Relaxed structures: C2/m Hf2Te(001) on Fm-3m Au(111)

4 cells of Hf2Te(001) on 15 of Au(111), with [1-10] along [2-31]; the film is strained by +1.2% and −4.2% in the plane and +1.5% along its normal. The learned potential PET-MAD placed the film on the substrate, for up to three pairs of terminations. DFT then relaxed up to 6 Å on each side of the interface, with the rest of the substrate held and the rest of the film rigid, and the same atoms of each slab alone.

The interface (75 Au, 64 Hf and 32 Te atoms), relaxed in r2SCAN+rVV10:
171
Lattice="-1.4537 7.5535 0 -14.5368 0 0 0 0 43.2" pbc="T T F"
Au -14.535 1.676 6.591
Au -11.628 1.676 6.591
Au -8.721 1.676 6.591
Au -5.813 1.676 6.591
Au -2.906 1.676 6.591
Au -13.082 4.194 6.591
Au -10.174 4.194 6.591
Au -7.267 4.194 6.591
Au -4.36 4.194 6.591
Au -1.452 4.194 6.591
Au -14.535 6.712 6.591
Au -11.628 6.712 6.591
Au -8.721 6.712 6.591
Au -5.813 6.712 6.591
Au -2.906 6.712 6.591
Au -13.083 2.514 9.019
Au -10.176 2.514 9.019
Au -7.268 2.514 9.019
Au -4.361 2.514 9.019
Au -1.454 2.514 9.019
Au -14.537 5.032 9.019
Au -11.629 5.032 9.019
Au -8.722 5.032 9.019
Au -5.814 5.032 9.019
Au -2.907 5.032 9.019
Au -13.083 7.55 9.019
Au -10.176 7.55 9.019
Au -7.268 7.55 9.019
Au -4.361 7.55 9.019
Au -1.454 7.55 9.019
Au -13.083 0.839 11.39
Au -10.176 0.839 11.39
Au -7.268 0.839 11.39
Au -4.361 0.839 11.39
Au -1.454 0.839 11.39
Au -14.537 3.357 11.39
Au -11.629 3.357 11.39
Au -8.722 3.357 11.39
Au -5.815 3.357 11.39
Au -2.907 3.357 11.39
Au -13.083 5.875 11.39
Au -10.176 5.875 11.39
Au -7.268 5.875 11.39
Au -4.361 5.875 11.39
Au -1.454 5.875 11.39
Au -5.797 1.628 13.745
Au -14.553 1.651 13.716
Au -11.648 1.673 13.707
Au -8.723 1.651 13.709
Au -4.342 4.115 13.729
Au -10.201 4.237 13.729
Au -7.278 4.158 13.726
Au -1.427 4.17 13.743
Au -13.087 4.257 13.736
Au -5.808 6.675 13.743
Au -2.915 1.63 13.754
Au -8.729 6.718 13.765
Au -2.897 6.696 13.75
Au -14.54 6.754 13.791
Au -11.646 6.764 13.816
Au -13.143 2.603 16.007
Au -10.171 2.555 16.003
Au -5.782 4.894 16.036
Au -2.882 4.952 16.044
Au -7.238 2.404 16.095
Au -1.498 2.411 16.124
Au -8.741 5.013 16.105
Au -14.526 5.161 16.14
Au -11.655 5.163 16.177
Au -4.364 2.208 16.284
Au -7.263 7.346 16.282
Au -4.339 7.334 16.273
Au -8.717 0.006 16.369
Au -1.471 7.541 16.354
Au -11.653 0.165 16.494
Hf -13.435 1.394 18.558
Hf -9.907 1.39 18.576
Hf -6.204 1.425 18.57
Hf -2.617 1.415 18.573
Te -11.632 3.703 18.825
Te -8.024 3.659 18.83
Te -0.711 3.653 18.827
Te -4.362 3.707 18.86
Te -9.538 6.948 19.547
Te -2.275 6.948 19.542
Te -13.18 6.907 19.587
Te -5.914 6.929 19.55
Hf -13.426 4.302 20.996
Hf -9.796 4.322 20.987
Hf -6.176 4.304 20.983
Hf -2.508 4.316 20.98
Hf -11.672 1.875 21.356
Hf -8.059 1.88 21.358
Hf -4.41 1.88 21.355
Hf -0.777 1.878 21.362
Hf -15.014 6.991 21.824
Hf -11.367 6.989 21.825
Hf -7.74 6.99 21.823
Hf -4.109 6.988 21.823
Hf -15.242 4.356 23.355
Hf -11.608 4.356 23.355
Hf -7.974 4.356 23.355
Hf -4.339 4.356 23.355
Hf -13.488 1.9 23.802
Hf -9.853 1.9 23.802
Hf -6.219 1.9 23.802
Hf -2.585 1.9 23.802
Hf -13.2 7.016 24.211
Hf -9.566 7.016 24.211
Hf -5.932 7.016 24.211
Hf -2.298 7.016 24.211
Te -13.436 4.42 25.641
Te -9.802 4.42 25.641
Te -6.168 4.42 25.641
Te -2.534 4.42 25.641
Te -13.542 0.085 26.38
Te -9.908 0.085 26.38
Te -6.274 0.085 26.38
Te -2.639 0.085 26.38
Hf -11.674 2.327 26.421
Hf -8.04 2.327 26.421
Hf -4.406 2.327 26.421
Hf -0.772 2.327 26.421
Hf -13.495 1.431 28.944
Hf -9.86 1.431 28.944
Hf -6.226 1.431 28.944
Hf -2.592 1.431 28.944
Te -11.628 3.672 28.985
Te -7.994 3.672 28.985
Te -4.359 3.672 28.985
Te -0.725 3.672 28.985
Te -13.187 6.891 29.724
Te -9.553 6.891 29.724
Te -5.918 6.891 29.724
Te -2.284 6.891 29.724
Hf -13.424 4.293 31.155
Hf -9.79 4.293 31.155
Hf -6.155 4.293 31.155
Hf -2.521 4.293 31.155
Hf -11.684 1.855 31.565
Hf -8.05 1.855 31.565
Hf -4.416 1.855 31.565
Hf -0.782 1.855 31.565
Hf -15.015 6.953 32.011
Hf -11.381 6.953 32.011
Hf -7.747 6.953 32.011
Hf -4.113 6.953 32.011
Hf -15.256 4.397 33.551
Hf -11.622 4.397 33.551
Hf -7.988 4.397 33.551
Hf -4.354 4.397 33.551
Hf -13.492 1.927 33.957
Hf -9.857 1.927 33.957
Hf -6.223 1.927 33.957
Hf -2.589 1.927 33.957
Hf -13.203 7.023 34.397
Hf -9.569 7.023 34.397
Hf -5.934 7.023 34.397
Hf -2.3 7.023 34.397
Te -13.456 4.475 35.904
Te -9.821 4.475 35.904
Te -6.187 4.475 35.904
Te -2.553 4.475 35.904
Hf -11.679 2.312 36.248
Hf -8.045 2.312 36.248
Hf -4.411 2.312 36.248
Hf -0.776 2.312 36.248
Te -13.53 0.166 36.647
Te -9.896 0.166 36.647
Te -6.262 0.166 36.647
Te -2.628 0.166 36.647

The strained slab of C2/m Hf2Te(001) alone (64 Hf and 32 Te atoms), relaxed in r2SCAN+rVV10:
96
Lattice="-1.4537 7.5535 0 -14.5368 0 0 0 0 32" pbc="T T F"
Te -11.645 3.522 7.032
Te -8.011 3.523 7.032
Te -4.377 3.522 7.032
Te -0.742 3.523 7.032
Hf -13.497 1.35 7.376
Hf -9.861 1.351 7.377
Hf -6.228 1.351 7.377
Hf -2.593 1.351 7.377
Te -13.17 6.745 7.801
Te -9.535 6.745 7.802
Te -5.901 6.745 7.802
Te -2.267 6.745 7.802
Hf -13.433 4.185 9.281
Hf -9.799 4.184 9.281
Hf -6.164 4.185 9.281
Hf -2.53 4.184 9.281
Hf -11.675 1.741 9.691
Hf -8.04 1.742 9.692
Hf -4.406 1.741 9.691
Hf -0.772 1.742 9.691
Hf -15.003 6.868 10.114
Hf -11.369 6.868 10.114
Hf -7.734 6.868 10.114
Hf -4.1 6.868 10.114
Hf -15.245 4.32 11.671
Hf -11.611 4.32 11.671
Hf -7.977 4.32 11.671
Hf -4.343 4.32 11.671
Hf -13.491 1.865 12.118
Hf -9.857 1.865 12.118
Hf -6.223 1.865 12.118
Hf -2.588 1.865 12.118
Hf -13.204 6.981 12.527
Hf -9.569 6.981 12.527
Hf -5.935 6.981 12.527
Hf -2.301 6.981 12.527
Te -13.44 4.384 13.957
Te -9.805 4.384 13.957
Te -6.171 4.384 13.957
Te -2.537 4.384 13.957
Te -13.545 0.05 14.695
Te -9.911 0.05 14.695
Te -6.277 0.05 14.695
Te -2.643 0.05 14.695
Hf -11.678 2.291 14.736
Hf -8.044 2.291 14.736
Hf -4.409 2.291 14.736
Hf -0.775 2.291 14.736
Hf -13.498 1.395 17.26
Hf -9.864 1.395 17.26
Hf -6.229 1.395 17.26
Hf -2.595 1.395 17.26
Te -11.631 3.636 17.301
Te -7.997 3.636 17.301
Te -4.363 3.636 17.301
Te -0.729 3.636 17.301
Te -13.19 6.856 18.04
Te -9.556 6.856 18.04
Te -5.922 6.856 18.04
Te -2.288 6.856 18.04
Hf -13.427 4.257 19.47
Hf -9.793 4.257 19.47
Hf -6.159 4.257 19.47
Hf -2.525 4.257 19.47
Hf -11.688 1.82 19.881
Hf -8.053 1.82 19.881
Hf -4.419 1.82 19.881
Hf -0.785 1.82 19.881
Hf -15.019 6.917 20.326
Hf -11.385 6.917 20.326
Hf -7.75 6.917 20.326
Hf -4.116 6.917 20.326
Hf -15.26 4.362 21.867
Hf -11.626 4.362 21.867
Hf -7.991 4.362 21.867
Hf -4.357 4.362 21.867
Hf -13.495 1.892 22.273
Hf -9.861 1.892 22.273
Hf -6.227 1.892 22.273
Hf -2.592 1.892 22.273
Hf -13.206 6.988 22.713
Hf -9.572 6.988 22.713
Hf -5.938 6.988 22.713
Hf -2.304 6.988 22.713
Te -13.459 4.439 24.22
Te -9.825 4.439 24.22
Te -6.191 4.439 24.22
Te -2.556 4.439 24.22
Hf -11.682 2.276 24.564
Hf -8.048 2.276 24.564
Hf -4.414 2.276 24.564
Hf -0.78 2.276 24.564
Te -13.534 0.131 24.963
Te -9.9 0.131 24.963
Te -6.265 0.131 24.963
Te -2.631 0.131 24.963
